Relaxed crystal structures

ZrNbNi6 (P4/mmm), relaxed in r2SCAN:
{"group": "P4/mmm", "cell": {"a": 3.684, "c": 7.375}, "sites": [["Zr", "1a", 0, 0, 0], ["Nb", "1b", 0, 0, 0.5], ["Ni", "1c", 0.5, 0.5, 0], ["Ni", "1d", 0.5, 0.5, 0.5], ["Ni", "4i", 0, 0.5, 0.2569]]}

NbNi5Cu2 (I4/mmm), relaxed in r2SCAN:
{"group": "I4/mmm", "cell": {"a": 3.635, "c": 13.904}, "sites": [["Nb", "2a", 0, 0, 0], ["Ni", "2b", 0, 0, 0.5], ["Ni", "8g", 0, 0.5, 0.1273], ["Cu", "4e", 0, 0, 0.252]]}

ScNbNi6 (Pmm2), relaxed in r2SCAN:
{"group": "Pmm2", "cell": {"a": 4.128, "b": 5.155, "c": 4.611}, "sites": [["Sc", "1a", 0, 0, 0], ["Nb", "1d", 0.5, 0.5, 0.2987], ["Ni", "1b", 0, 0.5, 0.9576], ["Ni", "1c", 0.5, 0, 0.3609], ["Ni", "2g", 0, 0.2501, 0.4915], ["Ni", "2h", 0.5, 0.2618, 0.8045]]}

ScNbNi6 (P63/mmc), relaxed in r2SCAN:
{"group": "P6_3/mmc", "cell": {"a": 5.161, "c": 8.442}, "sites": [["Sc", "2a", 0, 0, 0], ["Nb", "2c", "1/3", "2/3", 0.25], ["Ni", "6g", 0.5, 0, 0], ["Ni", "6h", 0.8228, 0.6456, 0.25]]}

ScNbNi6 (P63/mmc), relaxed in MS2:
{"group": "P6_3/mmc", "cell": {"a": 5.155, "c": 8.348}, "sites": [["Nb", "2a", 0, 0, 0], ["Sc", "2c", "1/3", "2/3", 0.25], ["Ni", "6g", 0.5, 0, 0], ["Ni", "6h", 0.8256, 0.6512, 0.25]]}

ScNbNi6 (Pmm2), relaxed in MS2:
{"group": "Pmm2", "cell": {"a": 4.13, "b": 5.13, "c": 4.612}, "sites": [["Sc", "1a", 0, 0, 0], ["Nb", "1d", 0.5, 0.5, 0.2975], ["Ni", "1b", 0, 0.5, 0.9561], ["Ni", "1c", 0.5, 0, 0.3608], ["Ni", "2g", 0, 0.2485, 0.4918], ["Ni", "2h", 0.5, 0.2633, 0.8024]]}

NbNi2Al5 (I4/mmm), relaxed in r2SCAN:
{"group": "I4/mmm", "cell": {"a": 3.946, "c": 14.179}, "sites": [["Nb", "2a", 0, 0, 0], ["Ni", "4e", 0, 0, 0.2424], ["Al", "2b", 0, 0, 0.5], ["Al", "8g", 0, 0.5, 0.1469]]}
